Relaxed structures: Si/Si0.96875Sn0.03125 on Si0.75Ge0.25(110)

Each layer is strained to the substrate's lattice, and an alloy is one quasirandom cell.

A superlattice of the two layers (Si126Sn2), relaxed in r2SCAN:
128
Lattice="7.7584 0 0 0 10.972 0 0 0 30.7182" pbc="T T T"
Si 3.879 0.005 0.94
Si 0 5.486 0.946
Si 0 0.047 0.98
Si 1.918 4.085 0.97
Si 5.841 4.085 0.97
Si 1.916 9.643 0.965
Si 5.842 9.643 0.965
Si 3.879 5.375 1.099
Si 0 1.374 2.913
Si 3.879 1.374 2.866
Si 1.929 2.725 2.89
Si 5.829 2.725 2.89
Si 0 6.861 2.865
Si 3.879 6.857 2.912
Si 1.939 8.224 2.86
Si 5.82 8.224 2.86
Si 1.943 4.123 4.79
Si 5.816 4.123 4.79
Si 0 5.482 4.783
Si 3.879 5.489 4.822
Si 1.943 9.593 4.785
Si 5.815 9.593 4.785
Si 0 10.945 4.799
Si 3.879 10.961 4.78
Si 0 1.369 6.701
Si 3.879 1.372 6.695
Si 1.939 2.734 6.698
Si 5.82 2.734 6.698
Si 0 6.859 6.699
Si 3.879 6.859 6.727
Si 1.941 8.219 6.703
Si 5.817 8.219 6.703
Si 1.939 4.112 8.614
Si 5.82 4.112 8.614
Si 0 5.476 8.612
Si 3.879 5.473 8.624
Si 1.939 9.603 8.613
Si 5.82 9.603 8.613
Si 0 10.965 8.615
Si 3.879 10.965 8.611
Si 0 1.372 10.526
Si 3.879 1.372 10.526
Si 1.939 2.732 10.526
Si 5.82 2.732 10.526
Si 0 6.858 10.526
Si 3.879 6.858 10.526
Si 1.94 8.221 10.526
Si 5.819 8.221 10.526
Si 1.939 4.113 12.438
Si 5.82 4.113 12.438
Si 0 5.477 12.439
Si 3.879 5.473 12.427
Si 1.939 9.603 12.439
Si 5.819 9.603 12.439
Si 0 10.965 12.437
Si 3.879 10.965 12.441
Si 3.879 6.859 14.325
Si 1.941 8.219 14.349
Si 5.818 8.219 14.349
Si 0 1.369 14.35
Si 3.879 1.372 14.357
Si 1.939 2.734 14.353
Si 5.82 2.734 14.353
Si 0 6.859 14.353
Si 3.879 5.489 16.23
Si 1.942 4.123 16.261
Si 5.816 4.123 16.261
Si 0 5.482 16.269
Si 1.943 9.593 16.267
Si 5.815 9.593 16.267
Si 0 10.946 16.252
Si 3.879 10.961 16.272
Si 0 1.375 18.139
Si 3.879 6.857 18.14
Si 3.879 1.373 18.186
Si 1.93 2.725 18.161
Si 5.829 2.725 18.161
Si 0 6.861 18.187
Si 1.938 8.224 18.192
Si 5.82 8.224 18.192
Si 3.879 5.375 19.952
Si 0 0.047 20.072
Si 3.879 0.005 20.112
Si 1.918 4.084 20.081
Si 5.841 4.084 20.081
Si 0 5.486 20.106
Si 1.916 9.643 20.087
Si 5.842 9.643 20.087
Si 0 1.382 22.029
Si 3.879 1.378 22.036
Si 1.941 2.744 22.033
Si 5.818 2.744 22.033
Si 0 6.869 22.032
Sn 3.879 6.863 21.999
Si 1.823 8.332 22.029
Si 5.936 8.332 22.029
Si 0 0.029 23.975
Si 3.879 0.002 23.96
Si 1.922 4.096 23.976
Si 5.837 4.096 23.976
Si 0 5.492 23.962
Si 1.921 9.633 23.978
Si 5.837 9.633 23.978
Si 3.879 5.395 24.059
Si 0 1.38 25.885
Si 3.879 1.376 25.885
Si 1.922 2.72 25.885
Si 5.837 2.72 25.885
Si 0 6.864 25.885
Si 3.879 6.857 25.885
Si 1.937 8.228 25.885
Si 5.821 8.228 25.885
Si 3.879 5.395 27.711
Si 0 0.029 27.794
Si 3.879 0.002 27.81
Si 1.922 4.095 27.794
Si 5.837 4.095 27.794
Si 0 5.492 27.808
Si 1.921 9.633 27.793
Si 5.838 9.633 27.793
Si 0 1.382 29.741
Si 3.879 1.378 29.734
Si 1.941 2.744 29.737
Si 5.818 2.744 29.737
Si 0 6.868 29.738
Si 1.822 8.332 29.741
Si 5.936 8.332 29.741
Sn 3.879 6.864 29.77
